Relaxed surfaces of ZrPtGa2 (Cmcm)

Miller indices refer to the conventional cell with roughly a = 4.3 Å, b = 10.0 Å, c = 6.5 Å. A slab's termination, or an adsorbate's site, needn't be the most stable one. Unless it was free, the lattice is the bulk crystal's, which may come from another functional.

A (010) slab (8 Ga, 4 Pt and 4 Zr atoms), relaxed in RPBE:
16
Lattice="4.3024 0 0 0 6.5139 0 0 0 24.1215" pbc="T T F"
Pt 0 4.885 7.941
Ga 2.151 3.445 7.992
Ga 2.151 6.326 7.992
Zr 0 1.628 8.856
Zr 0 4.885 10.556
Ga 2.151 0.324 10.683
Ga 2.151 2.933 10.683
Pt 0 1.628 11.658
Pt 2.151 4.885 12.464
Ga 0 3.581 13.439
Ga 0 6.19 13.439
Zr 2.151 1.628 13.566
Zr 2.151 4.885 15.266
Ga 0 0.188 16.129
Ga 0 3.069 16.129
Pt 2.151 1.628 16.181

A (010) slab with C added as an adsorbate (1 C, 16 Ga, 8 Pt and 8 Zr atoms), relaxed in RPBE with the first 16 atoms held:
33
Lattice="4.3024 6.5139 0 -4.3024 6.5139 0 0 0 24.1215" pbc="T T F"
Ga -2.151 3.445 6.742
Ga 2.151 3.445 6.742
Pt 0 4.885 6.691
Ga -2.151 6.326 6.742
Ga 2.151 6.326 6.742
Pt 0 11.399 6.691
Zr 0 1.628 7.606
Zr 0 8.142 7.606
Zr 0 4.885 9.306
Zr 0 11.399 9.306
Ga -2.151 6.838 9.433
Ga 2.151 6.838 9.433
Ga -2.151 9.447 9.433
Ga 2.151 9.447 9.433
Pt 0 1.628 10.408
Pt 0 8.142 10.408
Pt -2.133 4.885 11.267
Pt 2.133 4.885 11.267
Ga 0 3.547 12.163
Ga 0 6.224 12.163
Ga 0 10.087 12.186
Ga 0 12.712 12.186
Zr -2.151 8.142 12.352
Zr 2.151 8.142 12.352
Zr -2.114 4.885 14.107
Zr 2.114 4.885 14.107
C 0 4.885 14.705
Ga 0 0.145 14.911
Ga 0 2.911 14.943
Ga 0 6.86 14.943
Ga 0 9.626 14.911
Pt -2.151 8.142 14.964
Pt 2.151 8.142 14.964

A (010) slab with CO added as an adsorbate (1 C, 16 Ga, 1 O, 8 Pt and 8 Zr atoms), relaxed in RPBE with the first 16 atoms held:
34
Lattice="4.3024 6.5139 0 -4.3024 6.5139 0 0 0 24.1215" pbc="T T F"
Ga -2.151 3.445 6.742
Ga 2.151 3.445 6.742
Pt 0 4.885 6.691
Ga -2.151 6.326 6.742
Ga 2.151 6.326 6.742
Pt 0 11.399 6.691
Zr 0 1.628 7.606
Zr 0 8.142 7.606
Zr 0 4.885 9.306
Zr 0 11.399 9.306
Ga -2.151 6.838 9.433
Ga 2.151 6.838 9.433
Ga -2.151 9.447 9.433
Ga 2.151 9.447 9.433
Pt 0 1.628 10.408
Pt 0 8.142 10.408
Pt -2.151 4.867 11.215
Pt 2.151 4.904 11.216
Ga 0.017 3.573 12.173
Ga -0.018 6.197 12.172
Ga -0.017 10.087 12.173
Ga 0.018 12.711 12.172
Zr 2.151 8.141 12.316
Zr -2.151 8.142 12.435
Zr -2.151 4.88 14.011
Zr 2.151 4.884 14.011
Ga 0.019 0.191 14.839
Ga 0.02 3.059 14.84
Ga -0.019 6.704 14.839
Ga -0.02 9.573 14.84
Pt 2.151 8.139 14.903
Pt -2.151 8.139 15.321
C -2.151 8.125 17.275
O -2.151 8.112 18.433

A (010) slab (12 Ga, 6 Pt and 6 Zr atoms), relaxed in r2SCAN:
24
Lattice="4.2452 0 0 0 6.4077 0 0 0 28.9633" pbc="T T F"
Pt 0 4.806 7.934
Ga 2.123 3.407 8.029
Ga 2.123 6.204 8.029
Zr 0 1.602 8.775
Zr 0 4.806 10.483
Ga 2.123 0.324 10.696
Ga 2.123 2.88 10.696
Pt 0 1.602 11.58
Pt 2.123 4.806 12.466
Ga 0 3.504 13.262
Ga 0 6.108 13.262
Zr 2.123 1.602 13.675
Zr 2.123 4.806 15.289
Ga 0 0.3 15.701
Ga 0 2.904 15.701
Pt 2.123 1.602 16.498
Pt 0 4.806 17.383
Ga 2.123 3.527 18.268
Ga 2.123 6.084 18.268
Zr 0 1.602 18.481
Zr 0 4.806 20.189
Ga 2.123 0.203 20.934
Ga 2.123 3 20.934
Pt 0 1.602 21.029

A (112) slab (20 Ga, 10 Pt and 10 Zr atoms), relaxed in r2SCAN:
40
Lattice="5.3767 0 0 -2.0248 10.0951 0 0 0 26.0042" pbc="T T F"
Ga 3.373 0.96 7.509
Ga 0.5 0.761 7.678
Ga -0.288 6.431 7.709
Zr 4.647 3.586 8.028
Ga 1.982 5.179 7.967
Pt 0.074 8.943 7.966
Zr 2.652 8.03 8.377
Pt 1.89 2.728 8.513
Pt 3.495 5.72 10.034
Ga -0.299 7.698 10.109
Zr 2.886 0.28 10.338
Ga 0.295 1.896 10.368
Ga 3.418 3.136 10.482
Zr 0.735 4.818 10.734
Pt -1.883 9.521 11.007
Ga 1.978 7.415 11.13
Pt 1.786 2.682 12.426
Ga 3.409 4.776 12.458
Ga 1.705 0.104 12.921
Zr -0.738 7.36 12.914
Zr 4.439 1.828 13.09
Ga 1.996 9.084 13.084
Ga 0.291 4.411 13.546
Pt 1.915 6.506 13.578
Ga 1.722 1.772 14.874
Pt -1.818 9.762 14.997
Zr 2.965 4.369 15.27
Ga 0.283 6.051 15.523
Ga 3.406 7.291 15.637
Zr 0.814 8.908 15.666
Ga 4 1.489 15.895
Pt 0.206 3.467 15.97
Pt 1.81 6.46 17.491
Zr 1.049 1.157 17.627
Pt 3.626 0.244 18.038
Ga 1.719 4.008 18.038
Zr -0.946 5.601 17.976
Ga 3.989 2.756 18.295
Ga 3.201 8.427 18.326
Ga 0.327 8.227 18.495

A (021) slab (12 Ga, 6 Pt and 6 Zr atoms), relaxed in r2SCAN:
24
Lattice="4.2452 0 0 2.1226 8.0908 0 0 0 26.0306" pbc="T T F"
Zr 4.245 1.817 7.786
Ga 2.123 0.018 7.899
Ga 2.123 4.26 8.172
Pt 2.123 6.883 8.577
Ga 4.245 5.989 9.615
Ga 2.123 1.997 9.823
Pt 4.245 3.478 9.832
Zr 4.245 0.257 10.803
Zr 2.123 4.788 11.346
Ga 4.245 6.96 12.121
Ga 4.245 2.974 12.287
Pt 2.123 1.431 12.379
Ga 4.245 4.974 13.744
Pt 2.123 6.517 13.652
Ga 4.245 0.987 13.909
Zr 2.123 3.16 14.684
Zr 4.245 7.691 15.228
Pt 4.245 4.47 16.199
Ga 2.123 5.951 16.208
Ga 4.245 1.959 16.415
Pt 2.123 1.064 17.454
Ga 2.123 3.688 17.858
Ga 2.123 7.93 18.131
Zr 4.245 6.13 18.245

A (041) slab (20 Ga, 10 Pt and 10 Zr atoms), relaxed in r2SCAN:
40
Lattice="4.2452 0 0 2.1226 13.7345 0 0 0 26.3051" pbc="T T F"
Ga 2.123 12.962 7.746
Ga 2.123 2.907 8.169
Ga 2.123 10.305 8.254
Pt 4.245 1.627 8.609
Zr 4.245 4.675 8.631
Pt 4.245 11.689 8.681
Zr 4.245 8.57 8.899
Ga 2.123 0.433 9.38
Ga 2.123 6.687 9.476
Ga 2.123 4.291 10.61
Pt 2.123 9.072 10.734
Zr 2.123 12.592 10.726
Ga 4.245 10.618 10.954
Pt 4.245 5.812 11.087
Zr 4.245 2.395 11.162
Ga 4.245 8.183 11.91
Ga 2.123 0.669 12.003
Pt 2.123 3.078 12.928
Zr 2.123 6.539 12.913
Ga 4.245 12.049 13.002
Ga 4.245 4.591 13.303
Zr 2.123 10.101 13.393
Pt 2.123 13.561 13.377
Ga 4.245 2.236 14.302
Ga 4.245 8.457 14.395
Zr 2.123 0.51 15.143
Pt 4.245 10.828 15.218
Ga 4.245 6.022 15.351
Zr 2.123 4.047 15.579
Pt 2.123 7.568 15.571
Ga 2.123 12.348 15.695
Ga 2.123 9.953 16.829
Ga 4.245 2.472 16.925
Zr 4.245 8.069 17.406
Pt 4.245 4.951 17.624
Pt 2.123 1.278 17.696
Zr 4.245 11.965 17.674
Ga 2.123 6.334 18.051
Ga 2.123 13.733 18.136
Ga 2.123 3.677 18.559
